Relaxed structures: I41/a BaAu2O4(100) on 4H SiC(10-10)

1 cell of BaAu2O4(100) on 2 of SiC(10-10), with [010] along [1-210]; the film is strained by −2.1% and −4.3% in the plane and +4.4% along its normal. The learned potential PET-MAD placed the film on the substrate, for up to three pairs of terminations. DFT then relaxed up to 6 Å on each side of the interface, with the rest of the substrate held and the rest of the film rigid, and the same atoms of each slab alone.

The strained slab of I41/a BaAu2O4(100) alone (24 Au, 12 Ba and 48 O atoms), relaxed in r2SCAN+rVV10:
84
Lattice="6.1479 0 0 0 10.0628 0 0 0 33.6" pbc="T T F"
O 4.986 7.195 6.874
Au 3.595 8.629 6.934
O 4.879 10.061 6.872
O 2.318 0.017 7.008
O 2.136 7.29 7.165
Ba 3.553 1.797 8.261
Au 2.141 5.752 8.344
Au 5.227 5.953 8.345
Ba 0.485 9.156 8.371
O 2.11 3.907 9.185
O 5.144 7.379 9.75
Au 0.437 3.112 9.947
O 1.432 1.386 9.95
O 5.533 4.791 9.977
O 4.347 9.896 10.028
Au 3.411 8.156 10.215
O 2.485 6.397 10.292
O 4.906 2.326 10.713
O 1.712 8.926 10.861
Au 4.958 0.616 11.749
Ba 3.443 4.31 11.701
Au 1.863 0.626 11.756
Ba 0.344 6.848 11.879
O 1.967 2.352 12.738
O 5.04 8.947 12.734
Au 0.277 3.133 13.448
O 1.217 4.887 13.367
O 4.288 6.411 13.366
Au 3.35 8.166 13.446
O 5.484 1.382 13.528
O 2.411 9.917 13.526
O 4.737 3.909 14.162
O 1.658 7.388 14.153
Ba 3.349 1.877 15.123
Au 4.883 5.648 15.124
Au 1.815 5.652 15.122
Ba 0.277 9.42 15.124
O 1.966 3.915 16.087
O 5.041 7.384 16.091
O 1.214 1.38 16.719
O 4.291 9.918 16.72
Au 0.277 3.135 16.799
Au 3.351 8.165 16.801
O 5.485 4.886 16.879
O 2.41 6.413 16.881
O 4.732 2.357 17.506
O 1.663 8.94 17.516
Au 1.809 0.616 18.477
Au 4.889 0.621 18.476
Ba 3.35 4.388 18.477
Ba 0.275 6.908 18.477
O 1.967 2.352 19.444
O 5.04 8.947 19.441
O 1.217 4.887 20.073
O 4.288 6.411 20.072
O 5.484 1.382 20.235
Au 0.277 3.133 20.154
Au 3.35 8.166 20.152
O 2.411 9.917 20.233
O 4.737 3.909 20.869
O 1.658 7.388 20.86
Ba 3.283 1.83 21.757
Au 1.771 5.658 21.848
Au 4.815 5.648 21.853
Ba 0.199 9.33 21.939
O 1.924 3.897 22.742
O 4.863 7.364 22.871
O 1.135 1.359 23.355
Au 0.22 3.132 23.394
O 5.437 4.874 23.569
O 4.226 9.813 23.634
O 2.175 6.406 23.658
Au 3.184 8.12 23.673
O 4.641 2.364 23.884
O 1.525 8.886 24.484
Au 1.484 0.672 25.299
Au 4.515 0.907 25.273
Ba 3.115 4.102 25.312
Ba 0.031 6.785 25.392
O 1.462 2.233 26.465
O 1.27 5.03 26.622
Au 6.137 3.578 26.682
O 4.749 2.128 26.763
O 4.847 5.015 26.787

The interface (24 Au, 12 Ba, 56 C, 48 O and 56 Si atoms), relaxed in r2SCAN+rVV10:
196
Lattice="6.1479 0 0 0 10.0628 0 0 0 51.84" pbc="T T F"
C 1.536 0.694 6.72
C 4.61 0.694 6.72
Si 1.536 2.399 6.782
Si 4.61 2.399 6.782
C 3.072 3.258 7.339
C 6.146 3.258 7.339
Si 3.072 9.985 7.329
Si 6.146 9.985 7.329
Si 3.072 5.066 7.635
Si 6.146 5.066 7.635
C 3.071 8.194 7.566
C 6.146 8.194 7.566
Si 1.535 7.62 8.301
Si 4.609 7.62 8.301
C 1.536 5.689 8.373
C 4.61 5.689 8.373
C 3.073 0.627 9.247
C 6.147 0.627 9.247
Si 0 2.467 9.282
Si 3.074 2.467 9.282
Si 1.536 0.002 10.117
Si 4.61 0.002 10.117
C 1.536 3.169 10.105
C 4.61 3.169 10.105
Si 1.537 5.047 10.178
Si 4.611 5.047 10.178
C 1.536 8.179 10.154
C 4.61 8.179 10.154
C 3.073 5.664 11.022
C 6.147 5.664 11.022
Si 0 7.579 11.016
Si 3.074 7.579 11.016
C 1.537 0.625 11.911
C 4.611 0.625 11.911
Si 1.537 2.516 11.911
Si 4.611 2.516 11.911
Si 0 0.001 12.799
Si 3.074 0.001 12.799
C 0 3.147 12.799
C 3.074 3.147 12.799
Si 0 5.033 12.799
Si 3.074 5.033 12.799
C 0 8.178 12.799
C 3.074 8.178 12.799
C 1.537 5.656 13.686
C 4.611 5.656 13.686
Si 1.537 7.548 13.686
Si 4.611 7.548 13.686
C 0 0.625 14.573
C 3.074 0.625 14.573
Si 0 2.516 14.573
Si 3.074 2.516 14.573
Si 1.537 0.001 15.461
Si 4.611 0.001 15.461
C 1.537 3.147 15.461
C 4.611 3.147 15.461
Si 1.537 5.033 15.461
Si 4.611 5.033 15.461
C 1.537 8.178 15.461
C 4.611 8.178 15.461
C 0 5.656 16.348
C 3.074 5.656 16.348
Si 0 7.548 16.348
Si 3.074 7.548 16.348
C 1.537 0.625 17.236
C 4.611 0.625 17.236
Si 1.537 2.516 17.236
Si 4.611 2.516 17.236
Si 0 0.001 18.123
Si 3.074 0.001 18.123
C 0 3.147 18.123
C 3.074 3.147 18.123
Si 0 5.033 18.123
Si 3.074 5.033 18.123
C 0 8.178 18.123
C 3.074 8.178 18.123
C 1.537 5.656 19.01
C 4.611 5.656 19.01
Si 1.537 7.548 19.01
Si 4.611 7.548 19.01
C 0.023 0.624 19.907
C 3.098 0.622 19.902
Si 0.005 2.515 19.913
Si 3.08 2.511 19.903
Si 1.569 0.006 20.807
Si 4.639 0.008 20.807
C 1.549 3.138 20.795
C 4.606 3.142 20.78
Si 1.525 5.019 20.777
Si 4.601 5.025 20.779
C 1.53 8.184 20.78
C 4.604 8.184 20.785
C 3.044 5.665 21.637
C 6.138 5.667 21.641
Si 3.057 7.545 21.66
Si 6.139 7.551 21.666
C 1.625 0.608 22.6
C 4.683 0.626 22.596
Si 1.552 2.491 22.622
Si 4.639 2.515 22.593
C 0.022 3.183 23.326
C 3.085 3.193 23.419
Si 3.124 5.033 23.399
Si 6.098 4.995 23.417
C 3.058 8.161 23.441
C 6.118 8.194 23.44
Si 0.088 0.02 23.497
Si 3.179 10.019 23.484
C 4.606 5.665 24.211
Si 4.59 7.469 24.279
C 1.476 5.689 24.408
Si 1.496 7.641 24.359
O 3.4 0.312 25.087
O 0.335 0.474 25.064
Au 3.16 2.628 25.416
O 1.243 4.953 25.506
O 4.476 7.735 25.895
Au 1.235 9.106 26.283
Ba 0.025 2.905 26.575
Au 4.323 9.519 26.713
Ba 3.153 5.722 26.982
O 4.427 1.223 27.556
O 1.619 7.734 27.667
O 1.634 0.446 28.128
Au 2.789 2.047 28.269
O 4.024 3.662 28.319
O 0.758 5.283 28.3
Au 6.029 7.049 28.381
O 5.064 8.823 28.429
O 1.157 2.833 29.079
O 4.348 6.348 29.217
Ba 5.912 0.79 30.027
Ba 2.807 8.393 30.026
Au 4.418 4.54 30.073
Au 1.306 4.553 30.058
O 4.487 2.817 31.024
O 1.413 6.285 31.027
O 3.734 0.282 31.656
Au 2.797 2.037 31.735
Au 5.872 7.066 31.738
O 0.663 8.82 31.656
O 1.857 3.788 31.816
O 4.931 5.315 31.818
O 1.104 1.259 32.443
O 4.183 7.842 32.452
Ba 5.871 3.29 33.414
Ba 2.795 5.81 33.413
Au 1.262 9.585 33.412
Au 4.33 9.581 33.413
O 4.487 1.254 34.381
O 1.413 7.848 34.377
O 3.737 3.788 35.01
O 0.66 5.313 35.009
Au 2.798 2.035 35.091
Au 5.871 7.068 35.089
O 1.857 0.284 35.171
O 4.931 8.819 35.169
O 1.109 2.81 35.805
O 4.178 6.29 35.796
Ba 5.869 0.779 36.766
Au 1.256 4.549 36.767
Au 4.335 4.554 36.765
Ba 2.797 8.322 36.767
O 4.487 2.817 37.73
O 1.413 6.285 37.734
O 3.734 0.282 38.362
Au 2.797 2.037 38.442
Au 5.872 7.066 38.444
O 0.663 8.82 38.363
O 1.857 3.788 38.522
O 4.931 5.315 38.524
O 1.104 1.259 39.149
O 4.183 7.842 39.159
Ba 5.799 3.265 40.108
Ba 2.721 5.845 40.123
Au 1.183 9.588 40.147
Au 4.265 9.589 40.139
O 4.379 1.26 41.1
O 1.247 7.849 41.124
O 3.559 3.794 41.621
O 0.416 5.343 41.661
Au 2.667 2.024 41.781
Au 5.663 7.108 41.819
O 1.689 0.288 41.929
O 4.734 8.858 41.935
O 0.989 2.8 42.49
O 3.974 6.355 42.548
Au 1.156 4.54 43.416
Au 4.082 4.52 43.427
Ba 2.507 8.295 43.521
Ba 5.652 0.948 43.578
O 3.988 2.705 44.135
O 1.338 6.125 44.564
O 0.225 8.793 44.767
Au 5.721 6.964 44.928
O 4.658 5.335 45.14

The strained slab of I41/a BaAu2O4(100) alone (24 Au, 12 Ba and 48 O atoms), relaxed in r2SCAN+rVV10:
84
Lattice="6.1479 0 0 0 10.0628 0 0 0 33.6" pbc="T T F"
O 4.12 0.394 6.75
Au 2.897 1.882 7.003
O 2.225 3.72 7.261
O 1.092 1.181 7.441
O 4.487 7.797 7.694
Ba 6.067 3.306 8.4
Ba 2.944 5.918 8.37
Au 1.283 9.593 8.5
Au 4.556 9.567 8.453
O 4.671 1.306 9.393
O 1.459 7.837 9.394
O 3.873 3.812 9.98
O 0.777 5.321 9.98
Au 2.955 2.061 10.083
Au 5.937 7.049 10.117
O 2.062 0.301 10.246
O 5 8.796 10.254
O 1.216 2.804 10.752
O 4.24 6.271 10.799
Ba 5.901 0.783 11.783
Au 1.29 4.535 11.75
Au 4.359 4.541 11.765
Ba 2.817 8.284 11.799
O 4.447 2.798 12.736
O 1.374 6.266 12.74
O 3.695 0.262 13.368
Au 2.758 2.017 13.447
Au 5.832 7.047 13.45
O 0.624 8.801 13.369
O 1.818 3.769 13.528
O 4.891 5.296 13.53
O 1.065 1.239 14.155
O 4.144 7.823 14.164
Ba 5.832 3.271 15.126
Ba 2.756 5.791 15.125
Au 1.222 9.566 15.124
Au 4.29 9.562 15.126
O 4.448 1.235 16.093
O 1.374 7.829 16.09
O 3.698 3.769 16.722
O 0.621 5.294 16.721
Au 2.759 2.016 16.803
Au 5.832 7.049 16.801
O 1.818 0.265 16.883
O 4.892 8.8 16.881
O 1.07 2.791 17.518
O 4.139 6.271 17.508
Ba 5.83 0.759 18.479
Au 1.216 4.53 18.479
Au 4.296 4.535 18.478
Ba 2.758 8.303 18.479
O 4.447 2.798 19.443
O 1.374 6.266 19.446
O 3.695 0.262 20.074
O 0.624 8.801 20.075
Au 2.758 2.017 20.154
O 1.818 3.769 20.234
O 4.891 5.296 20.236
Au 5.832 7.047 20.156
O 1.065 1.239 20.861
O 4.144 7.823 20.871
Ba 5.759 3.246 21.821
Ba 2.682 5.826 21.835
Au 1.144 9.569 21.859
Au 4.226 9.569 21.852
O 4.34 1.241 22.812
O 1.208 7.83 22.836
O 3.52 3.775 23.333
O 0.377 5.324 23.373
Au 2.627 2.005 23.493
Au 5.624 7.089 23.531
O 1.65 0.268 23.641
O 4.695 8.839 23.647
O 0.95 2.781 24.203
O 3.935 6.336 24.26
Au 1.116 4.521 25.129
Au 4.043 4.501 25.139
Ba 2.468 8.275 25.233
Ba 5.612 0.928 25.291
O 3.949 2.686 25.847
O 1.298 6.106 26.276
O 0.185 8.774 26.479
Au 5.681 6.945 26.64
O 4.619 5.316 26.852

The interface (24 Au, 12 Ba, 56 C, 48 O and 56 Si atoms), relaxed in r2SCAN+rVV10:
196
Lattice="6.1479 0 0 0 10.0628 0 0 0 51.84" pbc="T T F"
C 1.536 0.694 6.588
C 4.61 0.694 6.588
Si 1.536 2.399 6.65
Si 4.61 2.399 6.65
C 3.072 3.258 7.207
C 6.146 3.258 7.207
Si 3.072 9.985 7.197
Si 6.146 9.985 7.197
C 3.071 8.194 7.434
C 6.146 8.194 7.434
Si 3.072 5.066 7.503
Si 6.146 5.066 7.503
C 1.536 5.689 8.241
C 4.61 5.689 8.241
Si 1.535 7.62 8.169
Si 4.609 7.62 8.169
C 3.073 0.627 9.115
C 6.147 0.627 9.115
Si 0 2.467 9.15
Si 3.074 2.467 9.15
Si 1.536 0.002 9.986
Si 4.61 0.002 9.986
C 1.536 3.169 9.973
C 4.61 3.169 9.973
Si 1.537 5.047 10.046
Si 4.611 5.047 10.046
C 1.536 8.179 10.022
C 4.61 8.179 10.022
C 3.073 5.664 10.89
C 6.147 5.664 10.89
Si 0 7.579 10.884
Si 3.074 7.579 10.884
C 1.537 0.625 11.78
C 4.611 0.625 11.78
Si 1.537 2.516 11.78
Si 4.611 2.516 11.78
Si 0 0.001 12.667
Si 3.074 0.001 12.667
C 0 3.147 12.667
C 3.074 3.147 12.667
Si 0 5.033 12.667
Si 3.074 5.033 12.667
C 0 8.178 12.667
C 3.074 8.178 12.667
C 1.537 5.656 13.554
C 4.611 5.656 13.554
Si 1.537 7.548 13.554
Si 4.611 7.548 13.554
C 0 0.625 14.442
C 3.074 0.625 14.442
Si 0 2.516 14.442
Si 3.074 2.516 14.442
Si 1.537 0.001 15.329
Si 4.611 0.001 15.329
C 1.537 3.147 15.329
C 4.611 3.147 15.329
Si 1.537 5.033 15.329
Si 4.611 5.033 15.329
C 1.537 8.178 15.329
C 4.611 8.178 15.329
C 0 5.656 16.216
C 3.074 5.656 16.216
Si 0 7.548 16.216
Si 3.074 7.548 16.216
C 1.537 0.625 17.104
C 4.611 0.625 17.104
Si 1.537 2.516 17.104
Si 4.611 2.516 17.104
Si 0 0.001 17.991
Si 3.074 0.001 17.991
C 0 3.147 17.991
C 3.074 3.147 17.991
Si 0 5.033 17.991
Si 3.074 5.033 17.991
C 0 8.178 17.991
C 3.074 8.178 17.991
C 1.537 5.656 18.878
C 4.611 5.656 18.878
Si 1.537 7.548 18.878
Si 4.611 7.548 18.878
C 3.069 0.628 19.761
C 6.132 0.622 19.773
Si 0.003 2.518 19.769
Si 3.076 2.525 19.766
C 1.543 3.149 20.627
C 4.616 3.143 20.632
Si 1.534 10.057 20.634
Si 1.545 5.03 20.669
Si 4.613 5.028 20.669
C 1.545 8.177 20.654
C 4.62 8.178 20.662
Si 4.585 10.056 20.664
C 0.005 5.661 21.543
C 3.081 5.664 21.523
Si 0.015 7.553 21.562
Si 3.085 7.551 21.562
C 1.529 0.632 22.396
Si 1.561 2.53 22.43
Si 4.61 2.526 22.44
C 4.535 0.624 22.478
Si 6.128 0.002 23.16
C 0.03 3.119 23.246
C 3.089 3.185 23.185
C 3.099 8.195 23.328
Si -0.001 4.978 23.382
Si 3.097 5.009 23.397
C 0.038 8.234 23.38
Si 2.972 10.051 23.415
C 1.537 5.677 24.065
C 4.632 5.686 24.124
Si 1.605 7.496 24.191
Si 4.63 7.529 24.21
Au 6.036 1.876 24.903
O 2.591 0.472 24.956
O 1.741 7.741 25.812
O 4.691 7.956 25.763
O 5.134 0.936 26.414
Ba 3.368 2.898 26.537
Au 2.201 9.465 26.711
Ba 0.226 5.742 26.845
Au 5.22 9.21 27.213
O 2.235 1.084 27.811
O 5.138 7.52 28.226
O 1.358 3.578 28.299
O 4.258 5.022 28.388
Au 0.473 1.815 28.506
Au 3.33 6.785 28.507
O 2.303 8.526 28.49
O 5.761 0.06 28.868
O 4.873 2.57 29.116
O 1.62 6.003 29.129
Ba 3.406 0.528 30.139
Au 1.831 4.292 30.124
Au 4.913 4.283 30.137
Ba 0.384 8.04 30.31
O 1.952 2.553 31.13
O 5.027 6.021 31.133
O 1.2 0.017 31.761
Au 0.262 1.772 31.841
Au 3.337 6.802 31.843
O 4.277 8.556 31.762
O 5.471 3.523 31.921
O 2.396 5.051 31.923
O 4.718 0.994 32.548
O 1.649 7.577 32.558
Ba 3.336 3.026 33.519
Ba 0.261 5.546 33.519
Au 1.795 9.316 33.519
Au 4.875 9.321 33.518
O 1.953 0.99 34.486
O 5.026 7.584 34.483
O 1.203 3.524 35.115
O 4.274 5.049 35.114
Au 0.263 1.771 35.197
Au 3.336 6.804 35.194
O 5.47 0.02 35.276
O 2.397 8.555 35.275
O 4.723 2.546 35.911
O 1.644 6.026 35.901
Ba 3.335 0.514 36.872
Au 1.801 4.29 36.871
Au 4.869 4.285 36.872
Ba 0.262 8.057 36.872
O 1.952 2.553 37.836
O 5.027 6.021 37.839
O 1.2 0.017 38.468
Au 0.262 1.772 38.547
Au 3.337 6.802 38.55
O 4.277 8.556 38.468
O 5.471 3.523 38.628
O 2.396 5.051 38.63
O 4.718 0.994 39.255
O 1.649 7.577 39.264
Ba 3.237 3.053 40.105
Ba 0.18 5.537 40.179
Au 1.748 9.319 40.247
Au 4.828 9.315 40.255
O 1.848 1 41.215
O 4.972 7.596 41.269
O 4.059 5.073 41.702
Au 0.136 1.747 41.892
O 1.189 3.436 41.872
Au 3.228 6.859 41.893
O 5.291 0.017 42.071
O 2.325 8.642 42.075
O 4.531 2.508 42.401
O 1.471 6.097 42.409
Ba 3.083 0.846 43.426
Au 4.637 4.208 43.426
Au 1.244 4.499 43.619
Ba 0.183 7.84 43.684
O 4.893 5.982 44.312
O 0.612 2.838 44.612
O 5.412 3.13 44.988
Au 3.078 6.114 45.057
O 1.166 5.754 45.225

The strained slab of I41/a BaAu2O4(100) alone (24 Au, 12 Ba and 48 O atoms), relaxed in r2SCAN+rVV10:
84
Lattice="6.1479 0 0 0 10.0628 0 0 0 33.6" pbc="T T F"
O 2.503 0.513 6.838
Au 0.624 0.918 6.857
O 5.156 8.031 7.032
O 4.972 0.895 7.556
O 2.317 7.646 7.621
Ba 0.472 6.076 8.187
Ba 3.515 2.821 8.416
Au 5.206 9.2 8.545
Au 2.349 9.375 8.464
O 2.209 1.023 9.559
O 5.247 7.554 9.653
O 1.385 3.538 9.921
O 4.457 5.029 9.924
Au 0.443 1.791 10.109
Au 3.485 6.76 10.115
O 5.614 0.078 10.296
O 2.501 8.487 10.258
O 4.86 2.563 10.733
O 1.752 5.993 10.703
Au 1.876 4.287 11.717
Au 4.962 4.289 11.722
Ba 3.445 0.512 11.814
Ba 0.388 8.049 11.84
O 1.972 2.552 12.729
O 5.046 6.021 12.732
O 1.219 0.017 13.361
Au 0.281 1.772 13.44
Au 3.357 6.802 13.443
O 4.296 8.555 13.361
O 5.49 3.523 13.521
O 2.415 5.05 13.523
O 4.737 0.994 14.148
O 1.668 7.577 14.157
Ba 3.356 3.025 15.118
Ba 0.28 5.545 15.118
Au 1.814 9.316 15.118
Au 4.894 9.32 15.117
O 1.972 0.989 16.085
O 5.045 7.583 16.082
O 1.222 3.524 16.714
O 4.293 5.048 16.714
Au 0.282 1.77 16.796
Au 3.356 6.803 16.793
O 5.489 0.019 16.876
O 2.416 8.554 16.874
O 4.742 2.546 17.51
O 1.663 6.025 17.501
Ba 3.354 0.514 18.471
Au 1.82 4.289 18.47
Au 4.888 4.285 18.471
Ba 0.281 8.057 18.472
O 1.972 2.552 19.435
O 5.046 6.021 19.439
O 1.219 0.017 20.067
Au 0.281 1.772 20.146
Au 3.357 6.802 20.149
O 4.296 8.555 20.067
O 5.49 3.523 20.227
O 2.415 5.05 20.229
O 4.737 0.994 20.854
O 1.668 7.577 20.863
Ba 3.256 3.052 21.704
Ba 0.199 5.536 21.778
Au 1.767 9.319 21.847
Au 4.847 9.314 21.854
O 1.867 1 22.814
O 4.992 7.595 22.868
O 4.078 5.073 23.301
Au 0.155 1.747 23.492
O 1.208 3.435 23.471
Au 3.247 6.858 23.493
O 5.31 0.016 23.67
O 2.344 8.641 23.674
O 4.55 2.508 24
O 1.49 6.096 24.008
Ba 3.102 0.846 25.025
Au 4.656 4.207 25.026
Au 1.263 4.499 25.218
Ba 0.202 7.84 25.283
O 4.912 5.981 25.911
O 0.631 2.837 26.211
O 5.431 3.13 26.587
Au 3.097 6.114 26.656
O 1.185 5.753 26.825
